Relaxed structures from a DFT study of these cases:
- a regular Si-Si bond with added 2 F near the interface of Si4O5N2 on Si(001)
- a regular Si-Si bond near the interface of Si4O5N2 on Si(001)

They can include metastable forms and reference structures, such as a clean host or a free molecule. Learned potentials proposed many of the starting structures, and made any amorphous part.

A periodic cell (F2H6N22O54Si154), relaxed in r2SCAN:
238
Lattice="11.5491 0 0 0 11.5491 0 -0.5436 -0.5228 28.8671" pbc="T T T"
O 10.911 7.292 0.168
O 3.305 11.328 0.322
O 0.397 11.355 0.298
Si 10.302 11.418 0.499
Si 9.297 3.842 0.57
O 5.147 6.023 0.59
Si 4.947 11.25 0.625
Si 2.196 3.558 0.658
Si 4.57 7.534 0.652
Si 5.198 3.281 0.829
Si 9.466 7.449 1.006
Si 2.27 7.591 1.009
Si 1.847 11.355 1.117
Si 9.56 1.789 1.81
O 5.551 8.071 1.839
Si 5.471 5.237 2.035
Si 1.79 5.529 2.015
Si 9.552 9.582 1.959
Si 5.487 1.454 2.136
Si 1.838 1.828 2.233
Si 9.376 5.516 2.227
Si 5.533 9.663 2.285
Si 1.818 9.426 2.374
Si 7.584 1.722 3.262
Si 11.353 1.861 3.409
Si 7.388 5.608 3.412
Si 11.403 5.562 3.42
Si 7.615 9.656 3.386
Si 3.645 5.564 3.498
Si 11.339 9.46 3.509
Si 3.697 1.726 3.63
Si 3.687 9.571 3.736
Si 7.495 3.655 4.729
Si 7.498 7.613 4.697
Si 7.582 -0.063 4.817
Si 11.357 7.501 4.803
Si 11.363 11.451 4.78
Si 3.696 3.693 4.907
Si 11.379 3.709 4.852
Si 3.695 7.516 4.865
Si 3.641 11.451 5.051
Si 9.409 7.536 6.124
Si 9.477 -0.102 6.19
Si 1.745 3.691 6.23
Si 5.64 3.683 6.206
Si 9.416 3.71 6.153
Si 1.734 7.539 6.179
Si 5.637 7.561 6.172
Si 5.658 11.433 6.221
Si 1.667 -0.108 6.252
Si 5.646 5.637 7.543
Si 9.421 5.639 7.532
Si 1.709 9.478 7.529
Si 5.616 9.482 7.543
Si 9.448 9.477 7.499
Si 1.723 1.791 7.606
Si 5.623 1.783 7.584
Si 9.457 1.805 7.559
Si 1.744 5.636 7.572
Si 3.679 1.768 8.914
Si 7.538 1.787 8.925
Si 3.697 5.645 8.91
Si 7.533 5.646 8.934
Si 11.354 5.643 8.92
Si 3.649 9.5 8.864
Si 7.541 9.484 8.892
Si 11.358 9.489 8.897
Si 11.364 1.792 8.951
Si -0.174 -0.152 10.296
Si 3.662 -0.158 10.268
Si 7.524 -0.147 10.265
Si -0.173 3.71 10.289
Si 3.687 3.693 10.256
Si 7.529 3.71 10.267
Si -0.172 7.595 10.274
Si 3.659 7.604 10.255
Si 7.532 7.585 10.28
Si 5.588 -0.151 11.618
Si 9.434 -0.136 11.634
Si 1.771 3.677 11.631
Si 5.605 3.707 11.618
Si 9.441 3.68 11.616
Si 9.465 7.616 11.631
Si 5.582 7.664 11.612
Si 1.766 -0.163 11.669
Si 1.748 7.573 11.662
Si 9.509 5.636 12.875
Si 5.53 5.703 12.865
Si 1.751 1.766 13.036
Si 5.599 1.759 12.97
Si 9.417 1.768 13.009
Si 1.759 5.599 12.975
Si 9.421 9.533 13.037
Si 1.804 9.483 13.079
Si 5.63 9.552 13.08
Si 7.522 5.781 14.043
Si -0.18 5.466 14.307
Si 3.682 5.663 14.341
Si -0.195 9.489 14.349
Si -0.217 1.707 14.368
Si 7.484 1.728 14.378
Si 3.717 1.794 14.367
Si 3.748 9.499 14.497
Si 7.552 9.632 14.512
Si 7.337 3.865 15.285
Si -0.181 7.457 15.505
Si 7.524 7.549 15.592
Si 3.685 3.729 15.707
Si -0.199 -0.175 15.788
Si 3.73 -0.055 15.804
Si 11.234 3.548 15.796
Si 3.793 7.509 15.839
Si 7.612 -0.014 16.064
Si 9.058 3.853 16.762
Si 5.64 4.435 16.81
Si 9.473 7.09 16.789
Si 1.684 7.796 16.842
F 1.791 9.443 16.852
Si 1.733 0.268 17.006
H 1.696 1.787 16.974
Si 1.726 3.877 17.012
Si 5.791 6.79 16.958
F 1.634 5.512 17.148
Si 5.563 -0.04 17.314
N 9.317 5.422 17.417
Si 9.68 -0.031 17.482
O 8.3 2.751 17.792
O 5.334 10.1 18.198
O 6.046 3.942 18.358
O 1.33 7.647 18.414
N 9.775 7.629 18.422
N 5.647 1.331 18.454
O 6.293 6.963 18.513
O 9.493 10.226 18.454
O 10.244 1.114 18.553
Si 6.9 2.584 18.626
O 2.024 3.53 18.573
Si 9.727 6.001 18.958
Si 1.833 -0.056 19.363
Si 9.393 8.933 19.425
O 11.148 5.442 19.49
N 3.55 -0.122 19.622
O 3.402 8.65 19.59
Si 4.416 9.923 19.555
Si 4.54 1.293 19.823
Si 1.801 8.342 19.786
Si 7.151 7.049 19.891
N 1.031 1.446 20.017
N 7.804 8.656 20.012
Si 10.854 1.304 20.066
O 7.407 2.304 20.128
Si 1.924 2.978 20.092
N 8.497 5.911 20.127
N 1.179 9.983 20.066
N 3.486 2.482 20.63
O 7.572 -0.32 20.808
O 1.357 7.103 20.825
O 10.372 9.01 20.77
O 5.416 9.693 20.805
O 10.567 -0.027 20.93
O 10.14 2.494 20.912
Si 0.453 5.688 20.853
H 6.154 6.823 20.938
O 1.335 4.273 20.977
Si 7.018 9.73 21.07
Si 7.058 1.161 21.249
Si -0.112 10.188 21.193
N 5.381 1.12 21.367
Si 9.01 5.627 21.739
H 2.945 0.452 22.128
Si 3.897 1.565 22.111
N 10.741 5.834 22.052
O 8.601 4.142 22.235
Si 9.246 2.665 22.279
O 8.003 1.629 22.474
O 8.097 6.682 22.565
O 7.314 9.257 22.605
O 0.536 10.369 22.68
Si 7.227 7.805 23.323
O 5.638 7.419 23.372
O 10.175 2.455 23.574
O 3.95 2.031 23.672
Si 10.953 6.147 23.733
H 1.244 4.708 23.756
O 10.794 7.734 24.078
Si 1.002 10.886 24.174
H 7.069 4.377 24.342
N 0.857 5.453 24.322
O 3.223 8.089 24.34
O 2.508 -0.075 24.394
O 9.641 5.522 24.477
O 0.05 0.554 24.633
Si 4.703 7.509 24.692
Si 3.577 1.029 24.94
Si 10.485 1.671 24.949
N 7.832 7.743 24.927
N 0.872 9.478 25.133
N 7.103 4.948 25.175
Si 8.378 6.08 25.329
Si 10.899 8.749 25.346
O 4.912 0.261 25.435
O 4.594 6.025 25.379
O 9.786 9.914 25.43
Si 2.193 8.5 25.548
O 9.205 0.924 25.604
N 5.375 8.618 25.824
O 11.003 2.785 25.986
Si 1.348 5.547 25.974
Si 7.056 8.829 26.038
N 7.271 10.551 26.026
O 3.026 1.944 26.154
Si 5.726 5.143 26.172
O 1.809 7.075 26.223
Si 8.899 11.016 26.241
O 2.475 4.467 26.403
Si 5.935 -0.084 26.663
O 10.874 7.912 26.725
O 2.956 9.381 26.657
N 5.094 3.669 26.798
Si 3.401 3.285 27.024
N 0.003 5.256 27.019
N 8.864 6.152 26.954
Si 4.451 9.102 27.174
O 6.493 1.296 27.308
Si -0.394 3.616 27.356
O 6.287 6.034 27.421
Si 10.454 6.509 27.432
O 7.45 8.381 27.557
O 9.226 11.012 27.834
Si 6.079 2.752 27.93
N 5.101 10.536 27.887
Si 7.619 6.795 27.955
O 0.725 2.829 28.204
O 4.373 7.888 28.221
O 9.891 3.595 28.329
O 7.432 3.449 28.476
H 1.204 7.318 28.524
N 3.191 2.987 28.739

A periodic cell (F2H6N22O54Si154, charge +1, net moment 1 μB), relaxed in r2SCAN:
238
Lattice="11.5491 0 0 0 11.5491 0 -0.5436 -0.5228 28.8671" pbc="T T T"
O 10.918 7.294 0.169
O 3.313 11.334 0.339
O 0.402 11.357 0.313
Si 10.306 11.423 0.496
Si 9.302 3.847 0.565
O 5.156 6.024 0.596
Si 4.957 11.258 0.621
Si 2.203 3.558 0.652
Si 4.582 7.537 0.651
Si 5.205 3.281 0.821
Si 9.471 7.451 1
Si 2.28 7.592 1.006
Si 1.852 11.358 1.123
Si 9.565 1.794 1.815
O 5.561 8.076 1.841
Si 5.479 5.237 2.037
Si 1.798 5.531 2.021
Si 9.554 9.583 1.96
Si 5.498 1.461 2.142
Si 1.842 1.835 2.244
Si 9.384 5.521 2.228
Si 5.541 9.665 2.292
Si 1.823 9.42 2.38
Si 7.594 1.726 3.267
Si 11.357 1.866 3.412
Si 7.397 5.608 3.414
Si 11.41 5.563 3.419
Si 7.623 9.661 3.392
Si 3.652 5.561 3.498
Si 11.341 9.467 3.508
Si 3.706 1.728 3.629
Si 3.69 9.571 3.739
Si 7.504 3.659 4.735
Si 7.506 7.616 4.699
Si 7.591 -0.06 4.823
Si 11.366 7.505 4.804
Si 11.37 11.454 4.787
Si 3.703 3.693 4.914
Si 11.385 3.714 4.858
Si 3.705 7.513 4.869
Si 3.651 11.45 5.057
Si 9.417 7.541 6.123
Si 5.668 -0.112 6.224
Si 9.484 -0.096 6.195
Si 1.752 3.693 6.232
Si 5.649 3.685 6.208
Si 9.424 3.714 6.157
Si 1.743 7.543 6.179
Si 5.647 7.564 6.173
Si 1.674 -0.103 6.255
Si 5.651 5.639 7.544
Si 9.431 5.644 7.531
Si 1.722 9.48 7.532
Si 5.625 9.485 7.544
Si 9.458 9.481 7.5
Si 1.733 1.795 7.61
Si 5.63 1.787 7.587
Si 9.466 1.81 7.563
Si 1.753 5.64 7.573
Si 3.687 1.772 8.917
Si 7.545 1.791 8.926
Si 3.705 5.651 8.91
Si 7.542 5.652 8.931
Si 11.363 5.65 8.919
Si 3.661 9.504 8.867
Si 7.549 9.489 8.892
Si 11.366 9.494 8.896
Si 11.372 1.797 8.952
Si 3.672 -0.153 10.268
Si -0.163 -0.148 10.294
Si 7.533 -0.143 10.264
Si -0.163 3.716 10.286
Si 3.693 3.699 10.255
Si 7.536 3.716 10.263
Si -0.161 7.599 10.271
Si 3.668 7.607 10.255
Si 7.54 7.589 10.276
Si 5.597 -0.147 11.619
Si 9.444 -0.133 11.63
Si 1.779 3.683 11.631
Si 5.613 3.713 11.616
Si 9.45 3.684 11.611
Si 9.473 7.621 11.627
Si 5.592 7.668 11.611
Si 1.774 -0.158 11.669
Si 1.757 7.58 11.662
Si 9.518 5.641 12.867
Si 5.535 5.707 12.862
Si 1.76 1.77 13.032
Si 5.607 1.766 12.966
Si 9.426 1.773 13.002
Si 1.767 5.606 12.971
Si 9.43 9.537 13.031
Si 1.814 9.489 13.078
Si 5.639 9.555 13.078
Si 7.53 5.786 14.042
Si -0.173 5.471 14.305
Si 3.687 5.669 14.341
Si -0.187 9.494 14.349
Si -0.209 1.712 14.367
Si 7.495 1.731 14.376
Si 3.725 1.799 14.366
Si 3.756 9.506 14.497
Si 7.562 9.639 14.51
Si 7.345 3.868 15.28
Si -0.172 7.462 15.5
Si 7.534 7.555 15.587
Si 3.694 3.734 15.703
Si -0.19 -0.17 15.786
Si 3.738 -0.049 15.804
Si 11.244 3.555 15.791
Si 3.804 7.515 15.837
Si 7.622 -0.009 16.062
Si 9.066 3.856 16.763
Si 5.651 4.44 16.808
Si 9.482 7.092 16.79
Si 1.692 7.804 16.841
F 1.799 9.449 16.834
Si 1.741 0.275 17.008
H 1.703 1.793 16.97
Si 1.735 3.883 17.014
Si 5.801 6.796 16.958
F 1.644 5.518 17.143
Si 5.571 -0.035 17.317
N 9.325 5.425 17.413
Si 9.692 -0.026 17.485
O 8.307 2.753 17.785
O 5.342 10.104 18.193
O 6.057 3.947 18.352
N 9.782 7.632 18.419
O 1.335 7.66 18.41
O 9.501 10.228 18.448
O 10.254 1.121 18.55
N 5.654 1.337 18.451
O 6.307 6.967 18.508
Si 6.909 2.587 18.626
O 2.032 3.535 18.571
Si 9.734 6.005 18.96
Si 1.842 -0.051 19.368
Si 9.4 8.937 19.425
O 11.156 5.447 19.486
N 3.56 -0.117 19.617
O 3.409 8.655 19.584
Si 4.425 9.927 19.553
Si 4.549 1.298 19.824
Si 1.809 8.348 19.787
Si 7.159 7.054 19.892
N 1.04 1.451 20.015
N 7.812 8.66 20.01
Si 10.862 1.309 20.067
O 7.417 2.308 20.125
Si 1.933 2.983 20.093
N 8.504 5.915 20.126
N 1.188 9.99 20.066
N 3.495 2.487 20.629
O 7.58 -0.315 20.804
O 1.366 7.106 20.82
O 10.382 9.013 20.766
O 5.424 9.697 20.801
O 10.573 -0.023 20.926
O 10.149 2.5 20.91
Si 0.461 5.692 20.851
H 6.158 6.827 20.935
O 1.343 4.278 20.975
Si 7.027 9.735 21.069
Si 7.068 1.165 21.249
Si -0.106 10.193 21.193
N 5.391 1.125 21.365
Si 9.018 5.631 21.739
N 10.749 5.839 22.05
H 2.955 0.457 22.125
Si 3.907 1.57 22.111
O 8.608 4.146 22.234
Si 9.255 2.67 22.278
O 8.013 1.633 22.473
O 8.104 6.686 22.563
O 7.322 9.262 22.604
O 0.54 10.373 22.681
Si 7.234 7.809 23.322
O 5.645 7.424 23.372
O 10.186 2.459 23.572
O 3.96 2.034 23.673
Si 10.961 6.15 23.732
H 1.257 4.715 23.756
O 10.802 7.737 24.079
Si 1.008 10.889 24.173
H 7.072 4.383 24.34
N 0.865 5.455 24.323
O 3.23 8.095 24.343
O 2.516 -0.075 24.394
O 9.649 5.525 24.476
O 0.058 0.557 24.636
Si 4.709 7.513 24.69
Si 3.583 1.03 24.937
Si 10.493 1.674 24.946
N 7.839 7.746 24.927
N 0.879 9.482 25.135
N 7.11 4.95 25.176
Si 8.386 6.082 25.325
Si 10.907 8.751 25.346
O 4.918 0.263 25.439
O 4.599 6.03 25.381
O 9.792 9.916 25.432
Si 2.199 8.504 25.55
O 9.212 0.929 25.604
N 5.383 8.622 25.825
O 11.009 2.788 25.986
Si 1.355 5.552 25.973
Si 7.065 8.832 26.037
N 7.28 10.554 26.029
O 3.033 1.944 26.155
Si 5.733 5.148 26.169
O 1.816 7.079 26.228
Si 8.907 11.02 26.237
O 2.481 4.47 26.409
Si 5.944 -0.081 26.661
O 10.88 7.917 26.728
O 2.961 9.383 26.665
N 5.1 3.673 26.798
Si 3.408 3.286 27.016
N 0.011 5.26 27.021
N 8.87 6.153 26.953
Si 4.458 9.105 27.172
O 6.503 1.298 27.311
Si -0.389 3.62 27.352
O 6.291 6.034 27.424
Si 10.46 6.513 27.429
O 7.456 8.384 27.558
O 9.236 11.019 27.834
Si 6.087 2.755 27.922
Si 7.624 6.797 27.949
N 5.108 10.54 27.89
O 0.726 2.83 28.207
O 4.384 7.896 28.227
O 9.898 3.597 28.331
O 7.434 3.454 28.482
H 1.21 7.323 28.523
N 3.197 2.986 28.738

A periodic cell (F2H6N22O54Si154, charge +2), relaxed in r2SCAN:
238
Lattice="11.5491 0 0 0 11.5491 0 -0.5436 -0.5228 28.8671" pbc="T T T"
O 10.916 7.294 0.17
O 0.4 11.357 0.326
O 3.313 11.336 0.354
Si 10.302 11.426 0.492
Si 2.202 3.557 0.647
Si 9.3 3.85 0.56
O 5.156 6.024 0.601
Si 4.586 7.538 0.649
Si 4.96 11.263 0.617
Si 5.203 3.28 0.813
Si 9.468 7.45 0.994
Si 2.282 7.591 1.002
Si 1.851 11.358 1.127
Si 9.563 1.797 1.819
O 5.564 8.079 1.841
Si 5.48 5.235 2.038
Si 1.799 5.532 2.026
Si 9.548 9.582 1.963
Si 5.501 1.465 2.148
Si 9.384 5.522 2.229
Si 1.839 1.839 2.252
Si 5.541 9.664 2.298
Si 1.82 9.413 2.385
Si 7.595 1.726 3.27
Si 11.354 1.867 3.414
Si 7.399 5.605 3.414
Si 11.409 5.561 3.418
Si 7.622 9.662 3.397
Si 3.653 5.555 3.499
Si 11.336 9.47 3.507
Si 3.707 1.726 3.629
Si 3.685 9.568 3.741
Si 7.504 3.659 4.739
Si 7.506 7.615 4.701
Si 7.592 -0.06 4.829
Si 11.368 7.504 4.805
Si 11.37 11.453 4.794
Si 3.702 3.691 4.92
Si 11.383 3.715 4.864
Si 3.707 7.507 4.873
Si 3.652 11.445 5.061
Si 9.416 7.542 6.122
Si 5.668 -0.112 6.228
Si 9.482 -0.095 6.199
Si 1.752 3.692 6.235
Si 5.649 3.684 6.21
Si 9.423 3.713 6.16
Si 1.743 7.543 6.179
Si 5.647 7.563 6.174
Si 1.673 -0.104 6.258
Si 5.648 5.638 7.545
Si 9.432 5.644 7.531
Si 1.726 9.478 7.535
Si 5.626 9.484 7.546
Si 9.459 9.48 7.501
Si 1.734 1.794 7.614
Si 5.629 1.787 7.591
Si 9.467 1.811 7.567
Si 1.753 5.638 7.573
Si 3.688 1.771 8.92
Si 7.545 1.789 8.927
Si 3.705 5.651 8.91
Si 7.542 5.652 8.928
Si 11.363 5.651 8.918
Si 3.664 9.502 8.869
Si 7.55 9.488 8.892
Si 11.366 9.493 8.895
Si 11.372 1.796 8.953
Si 3.673 -0.154 10.27
Si -0.16 -0.149 10.291
Si 7.534 -0.143 10.263
Si -0.162 3.717 10.283
Si 3.691 3.699 10.255
Si 7.535 3.716 10.26
Si -0.158 7.598 10.269
Si 3.669 7.604 10.255
Si 7.54 7.587 10.273
Si 5.599 -0.148 11.62
Si 9.446 -0.134 11.626
Si 1.778 3.684 11.632
Si 5.613 3.713 11.614
Si 9.45 3.683 11.608
Si 9.473 7.622 11.623
Si 5.594 7.667 11.612
Si 1.773 -0.158 11.669
Si 1.757 7.582 11.663
Si 9.519 5.64 12.861
Si 5.533 5.705 12.86
Si 1.761 1.77 13.029
Si 5.608 1.768 12.964
Si 9.428 1.772 12.996
Si 1.768 5.608 12.967
Si 9.431 9.537 13.026
Si 1.816 9.489 13.077
Si 5.64 9.553 13.076
Si 7.533 5.784 14.042
Si -0.173 5.47 14.305
Si 3.686 5.67 14.343
Si -0.189 9.494 14.348
Si -0.209 1.71 14.366
Si 7.498 1.729 14.376
Si 3.724 1.799 14.366
Si 3.756 9.508 14.498
Si 7.564 9.639 14.509
Si 7.343 3.865 15.276
Si -0.171 7.461 15.496
Si 7.535 7.555 15.581
Si 3.695 3.734 15.7
Si -0.187 -0.17 15.783
Si 3.738 -0.049 15.804
Si 11.247 3.556 15.786
Si 3.806 7.516 15.836
Si 7.623 -0.01 16.06
Si 9.066 3.855 16.767
Si 5.653 4.439 16.808
Si 9.483 7.09 16.794
Si 1.692 7.806 16.844
F 1.797 9.449 16.826
Si 1.74 0.276 17.012
H 1.697 1.794 16.962
Si 1.737 3.885 17.017
Si 5.804 6.798 16.96
F 1.644 5.52 17.135
Si 5.571 -0.034 17.321
N 9.327 5.423 17.411
Si 9.696 -0.027 17.49
O 8.306 2.752 17.78
O 5.342 10.102 18.189
O 6.059 3.947 18.348
N 5.654 1.337 18.449
N 9.781 7.631 18.417
O 1.333 7.661 18.409
O 9.501 10.225 18.443
O 10.256 1.122 18.548
O 6.313 6.966 18.505
Si 6.908 2.586 18.628
O 2.034 3.534 18.569
Si 9.734 6.004 18.963
Si 1.844 -0.052 19.374
Si 9.4 8.937 19.427
O 11.158 5.447 19.483
N 3.562 -0.117 19.613
O 3.41 8.654 19.576
Si 4.426 9.925 19.552
Si 4.549 1.298 19.826
Si 1.811 8.347 19.789
Si 7.159 7.053 19.895
N 1.041 1.451 20.013
N 7.812 8.66 20.009
Si 10.863 1.309 20.069
O 7.419 2.306 20.124
Si 1.934 2.983 20.094
N 8.503 5.914 20.125
N 1.19 9.989 20.067
N 3.496 2.486 20.627
O 7.581 -0.316 20.8
O 1.367 7.105 20.818
O 10.384 9.012 20.764
O 5.425 9.695 20.799
O 10.573 -0.026 20.922
O 10.149 2.5 20.908
Si 0.461 5.692 20.851
H 6.154 6.827 20.933
O 1.343 4.277 20.972
Si 7.027 9.735 21.069
Si -0.105 10.192 21.194
Si 7.07 1.164 21.25
N 5.391 1.125 21.365
Si 9.017 5.63 21.741
N 10.749 5.839 22.049
H 2.955 0.458 22.125
Si 3.908 1.571 22.113
O 8.608 4.145 22.233
Si 9.255 2.67 22.278
O 8.015 1.631 22.473
O 8.102 6.686 22.562
O 7.323 9.262 22.603
O 0.539 10.371 22.681
Si 7.233 7.81 23.321
O 5.644 7.426 23.372
O 10.188 2.46 23.571
O 3.961 2.034 23.674
Si 10.961 6.151 23.731
H 1.266 4.724 23.753
O 10.799 7.737 24.08
Si 1.008 10.888 24.173
H 7.07 4.382 24.34
N 0.865 5.458 24.324
O 3.228 8.098 24.346
O 2.517 -0.077 24.393
O 9.65 5.524 24.476
O 0.059 0.557 24.636
Si 4.707 7.516 24.688
Si 3.582 1.028 24.935
Si 10.494 1.675 24.944
N 7.838 7.746 24.926
N 0.877 9.483 25.137
N 7.109 4.95 25.176
Si 8.385 6.082 25.322
Si 10.906 8.752 25.345
O 4.917 0.263 25.441
O 4.597 6.033 25.381
O 9.791 9.916 25.433
O 9.212 0.933 25.604
Si 2.197 8.506 25.552
N 5.382 8.624 25.825
O 11.011 2.788 25.986
Si 1.354 5.555 25.973
Si 7.065 8.832 26.035
N 7.28 10.555 26.032
O 3.031 1.941 26.156
Si 5.731 5.151 26.166
O 1.816 7.081 26.233
Si 8.908 11.023 26.234
O 2.478 4.472 26.413
Si 5.946 -0.079 26.658
O 10.878 7.92 26.73
O 2.959 9.384 26.67
N 5.098 3.674 26.797
Si 3.406 3.286 27.009
N 0.01 5.261 27.023
N 8.868 6.152 26.953
Si 4.458 9.107 27.169
O 6.506 1.299 27.312
Si -0.392 3.622 27.347
O 6.287 6.033 27.427
Si 10.458 6.514 27.426
O 7.454 8.385 27.559
O 9.238 11.023 27.834
Si 6.086 2.756 27.915
Si 7.621 6.798 27.943
N 5.107 10.543 27.891
O 0.719 2.831 28.212
O 4.386 7.902 28.232
O 9.895 3.597 28.329
O 7.427 3.458 28.489
H 1.207 7.324 28.523
N 3.195 2.984 28.738

A periodic cell (F2H6N22O54Si154), relaxed in r2SCAN:
238
Lattice="11.5491 0 0 0 11.5491 0 -0.5436 -0.5228 28.8671" pbc="T T T"
O 10.907 7.295 0.165
O 0.395 11.346 0.295
O 3.305 11.321 0.323
Si 10.3 11.417 0.495
Si 2.194 3.555 0.643
Si 9.294 3.846 0.577
O 5.152 6.021 0.588
Si 4.947 11.248 0.628
Si 4.571 7.531 0.651
Si 5.2 3.284 0.822
Si 9.462 7.445 1.003
Si 2.27 7.585 1.008
Si 1.845 11.347 1.115
Si 9.56 1.786 1.807
O 5.551 8.066 1.839
Si 5.471 5.234 2.034
Si 1.786 5.521 2.009
Si 9.548 9.577 1.955
Si 5.486 1.456 2.13
Si 1.835 1.824 2.223
Si 9.369 5.516 2.232
Si 5.532 9.657 2.287
Si 1.817 9.418 2.373
Si 7.583 1.715 3.258
Si 11.353 1.853 3.405
Si 7.383 5.601 3.417
Si 11.401 5.553 3.417
Si 7.615 9.647 3.386
Si 3.642 5.551 3.494
Si 11.336 9.449 3.506
Si 3.695 1.718 3.622
Si 3.686 9.559 3.736
Si 7.495 3.643 4.727
Si 7.495 7.604 4.7
Si 7.582 -0.072 4.813
Si 11.38 3.698 4.848
Si 11.354 7.49 4.802
Si 11.362 11.441 4.776
Si 3.697 3.679 4.905
Si 3.693 7.501 4.862
Si 3.641 11.442 5.046
Si 9.417 3.697 6.149
Si 9.407 7.521 6.126
Si 1.746 3.675 6.227
Si 5.642 3.662 6.206
Si 1.733 7.522 6.177
Si 5.635 7.54 6.172
Si 1.667 11.426 6.247
Si 5.658 11.416 6.216
Si 9.476 11.435 6.186
Si 5.649 5.614 7.544
Si 9.42 5.62 7.532
Si 1.708 9.462 7.524
Si 5.613 9.462 7.535
Si 9.444 9.465 7.497
Si 1.727 1.774 7.603
Si 5.63 1.76 7.585
Si 9.46 1.793 7.554
Si 1.745 5.618 7.571
Si 3.684 1.746 8.91
Si 7.547 1.763 8.928
Si 11.366 1.775 8.944
Si 3.699 5.62 8.908
Si 7.535 5.617 8.94
Si 11.354 5.622 8.919
Si 3.649 9.479 8.857
Si 7.533 9.462 8.888
Si 11.356 9.471 8.891
Si 3.663 7.583 10.246
Si -0.175 -0.17 10.288
Si 3.666 -0.182 10.261
Si 7.529 -0.175 10.267
Si -0.173 3.686 10.287
Si 3.69 3.666 10.256
Si 7.528 3.679 10.28
Si -0.174 7.576 10.266
Si 7.536 7.562 10.278
Si 9.443 -0.204 11.637
Si 5.589 -0.144 11.614
Si 1.773 3.647 11.628
Si 9.447 3.631 11.621
Si 5.599 3.691 11.633
Si 1.749 7.547 11.646
Si 9.469 7.575 11.632
Si 5.585 7.652 11.604
Si 1.767 -0.182 11.655
Si 9.51 5.592 12.871
Si 5.53 5.698 12.869
Si 1.737 1.734 13.037
Si 9.392 1.699 12.997
Si 5.555 1.752 13.003
Si 1.752 5.574 12.959
Si 1.811 9.461 13.054
Si 9.471 9.468 13.068
Si 5.674 9.556 13.052
Si 7.527 5.766 14.041
Si -0.241 1.557 14.339
Si -0.181 5.384 14.295
Si 3.667 5.716 14.332
Si 7.463 1.71 14.38
Si 3.662 1.836 14.425
Si -0.127 9.341 14.399
Si 3.772 9.559 14.422
Si 7.582 9.617 14.511
Si 7.278 3.852 15.278
Si 0.007 7.313 15.593
Si 7.616 7.538 15.587
Si 11.152 3.398 15.718
Si 3.733 -0.069 15.815
Si 3.585 3.823 15.755
Si 3.891 7.637 15.761
Si -0.188 11.233 15.804
Si 7.618 -0.023 16.068
Si 9.016 3.832 16.733
Si 5.596 4.468 16.811
Si 9.573 7.059 16.781
Si 5.841 6.827 16.92
Si 1.73 0.122 17.043
H 1.675 1.632 16.964
Si 1.547 3.812 17.013
Si 1.95 7.334 17.015
Si 5.567 -0.033 17.326
F 0.877 5.297 17.28
N 9.287 5.395 17.393
Si 9.686 -0.066 17.483
O 8.278 2.741 17.785
F 2.789 6.334 18.021
O 1.321 8.351 18.133
O 5.328 10.12 18.22
N 5.632 1.352 18.45
O 6.029 3.968 18.35
N 9.783 7.589 18.442
O 10.249 1.094 18.541
O 2.003 3.454 18.53
O 6.279 7.001 18.496
O 9.494 10.199 18.459
Si 6.879 2.607 18.62
Si 9.646 5.955 18.949
Si 1.824 -0.026 19.42
Si 9.396 8.909 19.433
O 11.029 5.335 19.503
N 3.545 -0.086 19.636
O 3.384 8.7 19.639
Si 4.411 9.955 19.579
Si 1.76 8.489 19.695
Si 4.531 1.327 19.823
Si 7.11 7.071 19.889
N 1.011 1.467 20.035
N 7.801 8.663 20.019
Si 10.831 1.315 20.063
O 7.385 2.337 20.125
Si 1.912 2.997 20.081
N 8.43 5.905 20.128
N 1.17 10.069 20.166
O 1.263 7.13 20.523
N 3.472 2.511 20.631
O 7.564 -0.291 20.801
Si 0.409 5.704 20.775
O 10.366 9.032 20.784
O 5.419 9.721 20.82
O 10.12 2.519 20.89
O 1.339 4.324 20.927
H 6.104 6.865 20.931
O 10.52 0.007 20.953
Si 7.024 9.753 21.07
Si 7.048 1.19 21.245
Si -0.156 10.231 21.241
N 5.371 1.152 21.367
Si 9.002 5.652 21.73
N 10.745 5.889 22.025
H 2.928 0.485 22.13
Si 3.887 1.592 22.112
O 8.625 4.167 22.248
Si 9.248 2.681 22.273
O 7.993 1.659 22.469
O 8.092 6.708 22.557
O 7.325 9.286 22.607
O 0.454 10.415 22.741
Si 7.229 7.831 23.321
O 5.639 7.449 23.369
O 10.19 2.437 23.555
O 3.949 2.047 23.676
H 1.272 4.761 23.73
Si 10.959 6.179 23.714
O 10.801 7.764 24.069
Si 0.987 10.914 24.214
H 7.072 4.394 24.325
N 0.859 5.478 24.311
O 3.222 8.103 24.344
O 2.504 -0.062 24.392
O 9.649 5.551 24.458
O 0.066 0.589 24.714
Si 4.704 7.523 24.689
Si 3.575 1.039 24.94
N 7.835 7.758 24.923
Si 10.469 1.69 24.958
N 7.109 4.959 25.162
N 0.874 9.495 25.155
Si 8.383 6.093 25.317
Si 10.899 8.766 25.348
O 4.907 0.265 25.437
O 4.599 6.033 25.365
O 9.786 9.931 25.427
O 9.182 0.936 25.592
Si 2.196 8.514 25.556
N 5.376 8.623 25.828
O 10.94 2.828 25.989
Si 1.348 5.561 25.967
Si 7.057 8.835 26.04
N 7.268 10.557 26.027
O 3.025 1.954 26.154
Si 5.731 5.15 26.159
O 1.812 7.087 26.226
Si 8.893 11.028 26.238
O 2.477 4.479 26.391
Si 5.931 -0.08 26.663
O 10.867 7.924 26.723
O 2.962 9.39 26.665
N 5.097 3.678 26.789
N 8.866 6.156 26.944
Si 3.402 3.297 27.017
N 0.008 5.271 27.014
Si 4.455 9.104 27.18
O 6.489 1.302 27.304
Si -0.4 3.637 27.361
O 6.289 6.038 27.411
Si 10.453 6.519 27.427
O 7.454 8.384 27.557
O 9.227 11.025 27.829
Si 6.082 2.76 27.923
Si 7.621 6.795 27.947
N 5.105 10.538 27.891
O 0.731 2.833 28.178
O 4.375 7.888 28.223
O 9.913 3.632 28.37
O 7.445 3.447 28.459
H 1.206 7.315 28.523
N 3.193 2.994 28.731
